Relaxed structures: P21/m MoTe2(001) on P63/mcm Y5Si3(10-10)

5 cells of MoTe2(001) on 2 of Y5Si3(10-10), with [100] along [0001]; the film is strained by +0.7% and −3.5% in the plane and +2.4% along its normal. The learned potential PET-MAD placed the film on the substrate, for up to three pairs of terminations. DFT then relaxed up to 6 Å on each side of the interface, with the rest of the substrate held and the rest of the film rigid, and the same atoms of each slab alone.

The interface (20 Mo, 24 Si, 40 Te and 40 Y atoms), relaxed in r2SCAN+rVV10:
124
Lattice="6.3778 0 0 0 16.8737 0 0 0 40.32" pbc="T T F"
Y 1.583 2.402 7.094
Y 4.789 6.036 7.097
Y 1.583 10.839 7.094
Y 4.789 14.473 7.097
Si 4.778 3.218 7.287
Si 1.592 5.213 7.292
Si 4.778 11.655 7.287
Si 1.592 13.65 7.292
Y 4.781 1.034 8.93
Y 1.592 7.401 8.931
Y 4.781 9.471 8.93
Y 1.592 15.837 8.931
Y 0.001 4.215 9.627
Y 3.19 4.219 9.626
Y 0.001 12.652 9.627
Y 3.19 12.656 9.626
Si 1.6 1.646 9.915
Si 4.784 6.79 9.918
Si 1.6 10.083 9.915
Si 4.784 15.227 9.918
Si 4.783 2.544 11.588
Si 1.594 5.892 11.59
Si 4.783 10.981 11.588
Si 1.594 14.329 11.59
Y 0 0 12.007
Y 3.189 0 12.007
Y 0 8.437 12.007
Y 3.189 8.437 12.007
Y 1.594 3.192 12.664
Y 4.783 5.245 12.664
Y 1.594 11.628 12.664
Y 4.783 13.682 12.664
Si 1.594 0.895 14.443
Y 4.783 2.165 14.443
Y 1.594 6.272 14.443
Si 4.783 7.542 14.443
Si 1.594 9.332 14.443
Y 4.783 10.602 14.443
Y 1.594 14.709 14.443
Si 4.783 15.979 14.443
Y 1.524 3.196 16.244
Y 4.71 5.228 16.242
Y 1.656 11.636 16.217
Y 4.654 13.655 16.152
Y 3.221 0.138 16.828
Y 3.169 8.45 16.81
Y 0.036 16.688 16.926
Y 6.357 8.405 16.982
Si 4.897 2.548 17.371
Si 1.688 5.878 17.377
Si 4.636 10.996 17.35
Si 1.926 14.357 17.401
Si 4.587 15.168 18.718
Si 1.533 1.59 18.76
Si 4.609 6.816 18.814
Si 1.633 10.111 18.79
Y 6.362 12.779 18.883
Y 6.335 4.38 19.244
Y 3.15 4.025 19.418
Y 3.125 12.607 19.735
Y 4.978 0.928 19.88
Y 1.723 7.466 19.931
Y 4.643 9.518 19.899
Y 1.955 15.895 20.007
Te 0.116 2.684 21.912
Te 0.086 12.586 21.852
Te 0.09 5.911 22.048
Te 6.236 16.017 22.117
Te 0.129 9.177 22.208
Te 3.268 0.908 22.486
Te 3.219 14.28 22.524
Te 3.311 4.257 22.562
Te 3.347 10.899 22.574
Te 3.34 7.606 22.668
Mo 5.715 1.067 23.939
Mo 5.689 14.119 23.917
Mo 5.723 4.234 23.988
Mo 5.743 11.045 24.01
Mo 1.698 16.147 24.038
Mo 1.711 2.514 24.081
Mo 5.734 7.446 24.114
Mo 1.682 12.537 24.079
Mo 1.722 5.908 24.182
Mo 1.764 9.242 24.246
Te 4.21 16.041 25.415
Te 4.129 2.528 25.577
Te 4.245 9.283 25.629
Te 4.124 12.643 25.581
Te 4.152 5.844 25.653
Te 0.997 14.35 25.963
Te 0.951 0.85 26.057
Te 1.004 4.176 26.095
Te 0.993 10.977 26.146
Te 1.024 7.553 26.203
Te 3.605 0.826 29.247
Te 3.605 4.201 29.247
Te 3.605 7.575 29.247
Te 3.605 10.95 29.247
Te 3.605 14.325 29.247
Te 0.397 2.513 29.841
Te 0.397 5.888 29.841
Te 0.397 9.262 29.841
Te 0.397 12.637 29.841
Te 0.397 16.012 29.841
Mo 4.299 2.511 31.222
Mo 4.299 5.886 31.222
Mo 4.299 9.261 31.222
Mo 4.299 12.636 31.222
Mo 4.299 16.01 31.222
Mo 1.996 0.821 31.415
Mo 1.996 4.195 31.415
Mo 1.996 7.57 31.415
Mo 1.996 10.945 31.415
Mo 1.996 14.319 31.415
Te 5.896 0.819 32.814
Te 5.896 4.194 32.814
Te 5.896 7.569 32.814
Te 5.896 10.944 32.814
Te 5.896 14.318 32.814
Te 2.694 2.508 33.385
Te 2.694 5.883 33.385
Te 2.694 9.257 33.385
Te 2.694 12.632 33.385
Te 2.694 16.007 33.385

The strained slab of P21/m MoTe2(001) alone (20 Mo and 40 Te atoms), relaxed in r2SCAN+rVV10:
60
Lattice="6.3778 0 0 0 16.8737 0 0 0 25.6" pbc="T T F"
Te 6.271 2.506 7.152
Te 6.272 5.881 7.151
Te 6.272 9.255 7.152
Te 6.272 12.63 7.151
Te 6.271 16.005 7.152
Te 3.137 0.819 7.708
Te 3.137 4.194 7.708
Te 3.137 7.568 7.708
Te 3.137 10.943 7.708
Te 3.137 14.318 7.708
Mo 5.605 0.818 9.124
Mo 5.605 4.193 9.124
Mo 5.605 7.568 9.124
Mo 5.605 10.943 9.123
Mo 5.605 14.317 9.123
Mo 1.556 2.506 9.293
Mo 1.556 5.881 9.293
Mo 1.556 9.256 9.293
Mo 1.556 12.63 9.293
Mo 1.556 16.005 9.293
Te 4.024 2.506 10.699
Te 4.024 5.88 10.699
Te 4.024 9.255 10.699
Te 4.024 12.63 10.698
Te 4.024 16.004 10.698
Te 0.874 0.818 11.269
Te 0.874 4.193 11.269
Te 0.874 7.568 11.269
Te 0.874 10.943 11.269
Te 0.874 14.317 11.269
Te 3.404 0.82 14.277
Te 3.404 4.194 14.277
Te 3.404 7.569 14.277
Te 3.404 10.944 14.277
Te 3.404 14.319 14.277
Te 0.195 2.507 14.87
Te 0.195 5.881 14.87
Te 0.195 9.256 14.87
Te 0.195 12.631 14.87
Te 0.195 16.006 14.87
Mo 4.098 2.505 16.251
Mo 4.098 5.88 16.251
Mo 4.098 9.255 16.251
Mo 4.098 12.63 16.251
Mo 4.098 16.004 16.251
Mo 1.795 0.814 16.444
Mo 1.795 4.189 16.444
Mo 1.795 7.564 16.444
Mo 1.795 10.939 16.444
Mo 1.795 14.313 16.444
Te 5.695 0.813 17.843
Te 5.695 4.188 17.843
Te 5.695 7.563 17.843
Te 5.695 10.937 17.843
Te 5.695 14.312 17.843
Te 2.493 2.502 18.414
Te 2.493 5.877 18.414
Te 2.493 9.251 18.414
Te 2.493 12.626 18.414
Te 2.493 16.001 18.414

The interface (20 Mo, 24 Si, 40 Te and 40 Y atoms), relaxed in r2SCAN+rVV10:
124
Lattice="6.3778 0 0 0 16.8737 0 0 0 40.32" pbc="T T F"
Y 1.583 2.402 7.094
Y 4.789 6.036 7.096
Y 1.583 10.839 7.094
Y 4.789 14.473 7.096
Si 4.778 3.218 7.286
Si 1.592 5.213 7.291
Si 4.778 11.655 7.286
Si 1.592 13.65 7.291
Y 4.781 1.034 8.929
Y 1.592 7.401 8.931
Y 4.781 9.471 8.929
Y 1.592 15.837 8.931
Y 0.001 4.215 9.627
Y 3.19 4.219 9.625
Y 0.001 12.652 9.627
Y 3.19 12.656 9.625
Si 1.6 1.646 9.914
Si 4.784 6.79 9.917
Si 1.6 10.083 9.914
Si 4.784 15.227 9.917
Si 4.783 2.544 11.588
Si 1.594 5.892 11.589
Si 4.783 10.981 11.588
Si 1.594 14.329 11.589
Y 0 0 12.007
Y 3.189 0 12.007
Y 0 8.437 12.007
Y 3.189 8.437 12.007
Y 1.594 3.192 12.664
Y 4.783 5.245 12.664
Y 1.594 11.628 12.664
Y 4.783 13.682 12.664
Si 1.594 0.895 14.442
Y 4.783 2.165 14.442
Y 1.594 6.272 14.442
Si 4.783 7.542 14.442
Si 1.594 9.332 14.442
Y 4.783 10.602 14.442
Y 1.594 14.709 14.442
Si 4.783 15.979 14.442
Y 1.723 11.658 16.148
Y 1.669 3.211 16.241
Y 4.856 5.24 16.244
Y 4.721 13.674 16.218
Y 3.155 8.295 16.826
Y 3.207 16.858 16.809
Y 6.34 8.629 16.922
Y 0.019 0.035 16.981
Si 1.737 14.315 17.35
Si 4.684 2.56 17.378
Si 1.473 5.891 17.371
Si 4.442 10.952 17.404
Si 1.797 10.146 18.71
Si 1.771 1.623 18.811
Si 4.85 6.848 18.755
Si 4.747 15.2 18.789
Y 0.014 12.527 18.881
Y 0.042 4.051 19.244
Y 3.228 4.42 19.416
Y 3.251 12.707 19.735
Y 4.649 0.972 19.931
Y 1.391 7.513 19.877
Y 1.726 15.794 19.898
Y 4.414 9.413 20.008
Te 6.287 12.729 21.849
Te 6.256 5.755 21.91
Te 6.281 2.529 22.047
Te 0.136 9.298 22.112
Te 6.244 16.14 22.209
Te 3.103 7.529 22.485
Te 3.154 11.034 22.519
Te 3.059 4.184 22.562
Te 3.025 14.418 22.573
Te 3.033 0.836 22.67
Mo 0.655 7.377 23.935
Mo 0.683 11.192 23.912
Mo 0.649 4.204 23.988
Mo 4.674 9.166 24.035
Mo 0.628 14.27 24.009
Mo 0.638 0.997 24.116
Mo 4.662 5.921 24.081
Mo 4.69 12.782 24.076
Mo 4.649 2.538 24.182
Mo 4.608 16.074 24.247
Te 2.163 9.273 25.412
Te 2.243 5.916 25.572
Te 2.248 12.671 25.576
Te 2.126 16.033 25.628
Te 2.22 2.599 25.654
Te 5.375 10.966 25.957
Te 5.369 4.265 26.097
Te 5.419 7.589 26.054
Te 5.379 14.338 26.146
Te 5.346 0.891 26.203
Te 2.753 0.868 29.24
Te 2.753 4.243 29.24
Te 2.753 7.618 29.24
Te 2.753 10.992 29.24
Te 2.753 14.367 29.24
Te 5.95 2.551 29.842
Te 5.95 5.926 29.842
Te 5.95 9.3 29.842
Te 5.95 12.675 29.842
Te 5.95 16.05 29.842
Mo 2.057 2.553 31.214
Mo 2.057 5.928 31.214
Mo 2.057 9.303 31.214
Mo 2.057 12.678 31.214
Mo 2.057 16.052 31.214
Mo 4.357 0.865 31.414
Mo 4.357 4.239 31.414
Mo 4.357 7.614 31.414
Mo 4.357 10.989 31.414
Mo 4.357 14.364 31.414
Te 0.457 0.864 32.808
Te 0.457 4.239 32.808
Te 0.457 7.613 32.808
Te 0.457 10.988 32.808
Te 0.457 14.363 32.808
Te 3.655 2.553 33.384
Te 3.655 5.928 33.384
Te 3.655 9.303 33.384
Te 3.655 12.678 33.384
Te 3.655 16.052 33.384

The strained slab of P21/m MoTe2(001) alone (20 Mo and 40 Te atoms), relaxed in r2SCAN+rVV10:
60
Lattice="6.3778 0 0 0 16.8737 0 0 0 25.6" pbc="T T F"
Te 1.312 2.567 7.124
Te 1.312 5.942 7.123
Te 1.312 9.317 7.124
Te 1.312 12.691 7.124
Te 1.312 16.066 7.124
Te 4.448 0.88 7.688
Te 4.448 4.255 7.688
Te 4.448 7.629 7.688
Te 4.448 11.004 7.688
Te 4.448 14.379 7.688
Mo 1.987 0.879 9.098
Mo 1.987 4.254 9.098
Mo 1.987 7.629 9.098
Mo 1.987 11.004 9.098
Mo 1.987 14.378 9.098
Mo 6.041 2.568 9.265
Mo 6.041 5.943 9.265
Mo 6.041 9.318 9.265
Mo 6.041 12.692 9.265
Mo 6.041 16.067 9.265
Te 3.582 2.568 10.666
Te 3.582 5.942 10.666
Te 3.582 9.317 10.666
Te 3.582 12.692 10.666
Te 3.582 16.067 10.666
Te 0.329 0.88 11.243
Te 0.329 4.255 11.243
Te 0.329 7.63 11.243
Te 0.329 11.005 11.243
Te 0.329 14.379 11.243
Te 2.95 0.883 14.271
Te 2.95 4.258 14.271
Te 2.95 7.633 14.271
Te 2.95 11.007 14.271
Te 2.95 14.382 14.271
Te 6.147 2.566 14.873
Te 6.147 5.941 14.873
Te 6.147 9.315 14.873
Te 6.147 12.69 14.873
Te 6.147 16.065 14.873
Mo 2.254 2.568 16.244
Mo 2.254 5.943 16.244
Mo 2.254 9.318 16.244
Mo 2.254 12.693 16.244
Mo 2.254 16.067 16.244
Mo 4.554 0.88 16.445
Mo 4.554 4.254 16.445
Mo 4.554 7.629 16.445
Mo 4.554 11.004 16.445
Mo 4.554 14.379 16.445
Te 0.654 0.879 17.839
Te 0.654 4.254 17.839
Te 0.654 7.628 17.839
Te 0.654 11.003 17.839
Te 0.654 14.378 17.839
Te 3.852 2.568 18.415
Te 3.852 5.943 18.415
Te 3.852 9.318 18.415
Te 3.852 12.693 18.415
Te 3.852 16.067 18.415

The interface (20 Mo, 24 Si, 40 Te and 40 Y atoms), relaxed in r2SCAN+rVV10:
124
Lattice="6.3778 0 0 0 16.8737 0 0 0 40.32" pbc="T T F"
Y 4.783 1.085 7.056
Y 1.597 7.353 7.054
Y 4.783 9.522 7.056
Y 1.597 15.79 7.054
Y 0.003 4.222 7.629
Y 3.196 4.218 7.623
Y 0.003 12.659 7.629
Y 3.196 12.655 7.623
Si 1.6 1.629 7.898
Si 4.782 6.803 7.904
Si 1.6 10.066 7.898
Si 4.782 15.24 7.904
Si 4.784 2.568 9.556
Si 1.601 5.871 9.557
Si 4.784 11.005 9.556
Si 1.601 14.307 9.557
Y 0.002 -0.001 9.996
Y 3.192 0.003 9.998
Y 0.002 8.436 9.996
Y 3.192 8.44 9.998
Y 1.594 3.181 10.654
Y 4.782 5.257 10.655
Y 1.594 11.618 10.654
Y 4.782 13.694 10.655
Si 1.594 0.895 12.427
Y 4.783 2.165 12.427
Y 1.594 6.272 12.427
Si 4.783 7.542 12.427
Si 1.594 9.332 12.427
Y 4.783 10.602 12.427
Y 1.594 14.709 12.427
Si 4.783 15.979 12.427
Y 1.594 3.192 14.205
Y 4.783 5.245 14.205
Y 1.594 11.628 14.205
Y 4.783 13.682 14.205
Y 0 0 14.862
Y 3.189 0 14.862
Y 0 8.437 14.862
Y 3.189 8.437 14.862
Si 4.759 2.554 15.258
Si 1.63 5.882 15.264
Si 4.755 10.984 15.269
Si 1.589 14.318 15.26
Si 1.578 1.635 16.978
Si 4.823 6.806 17.03
Si 1.59 10.059 17.015
Si 4.791 15.248 16.974
Y 0.008 4.209 17.192
Y 6.352 12.629 17.219
Y 3.213 4.212 17.328
Y 3.167 12.677 17.303
Y 4.765 1.073 17.841
Y 1.566 15.82 17.823
Y 1.636 7.342 17.854
Y 4.763 9.508 17.873
Si 1.516 13.689 19.424
Si 4.824 3.226 19.467
Si 1.624 5.129 19.452
Si 4.764 11.693 19.459
Y 1.286 2.35 19.936
Y 4.924 14.467 19.932
Y 5.252 5.944 20.045
Y 1.438 10.977 19.998
Te 3.131 16.373 21.936
Te 3.179 9.409 21.99
Te 3.061 6.168 22.147
Te 3.106 12.959 22.132
Te 3.093 2.892 22.323
Te 6.341 7.837 22.593
Te 6.37 1.174 22.709
Te 6.352 11.216 22.7
Te 6.354 14.675 22.69
Te 6.354 4.512 22.784
Mo 2.433 11.08 24.009
Mo 2.41 14.796 24.021
Mo 2.423 0.99 24.109
Mo 2.397 7.868 24.063
Mo 2.396 4.681 24.214
Mo 4.771 9.502 24.166
Mo 4.782 12.918 24.207
Mo 4.741 16.338 24.192
Mo 4.778 2.825 24.334
Mo 4.751 6.243 24.282
Te 0.832 9.557 25.638
Te 0.924 12.927 25.553
Te 0.906 2.797 25.693
Te 0.817 6.273 25.74
Te 0.816 16.289 25.688
Te 4.045 11.224 26.139
Te 4.056 1.085 26.239
Te 4.035 7.921 26.217
Te 4.047 14.624 26.154
Te 4.092 4.542 26.291
Te 0.366 1.137 29.337
Te 0.366 4.512 29.337
Te 0.366 7.887 29.337
Te 0.366 11.262 29.337
Te 0.366 14.636 29.337
Te 3.535 2.824 29.931
Te 3.535 6.199 29.931
Te 3.535 9.574 29.931
Te 3.535 12.948 29.931
Te 3.535 16.323 29.931
Mo 1.06 2.823 31.312
Mo 1.06 6.198 31.312
Mo 1.06 9.572 31.312
Mo 1.06 12.947 31.312
Mo 1.06 16.322 31.312
Mo 5.135 1.132 31.504
Mo 5.135 4.507 31.504
Mo 5.135 7.881 31.504
Mo 5.135 11.256 31.504
Mo 5.135 14.631 31.504
Te 2.657 1.131 32.904
Te 2.657 4.506 32.904
Te 2.657 7.88 32.904
Te 2.657 11.255 32.904
Te 2.657 14.63 32.904
Te 5.833 2.82 33.474
Te 5.833 6.194 33.474
Te 5.833 9.569 33.474
Te 5.833 12.944 33.474
Te 5.833 16.318 33.474
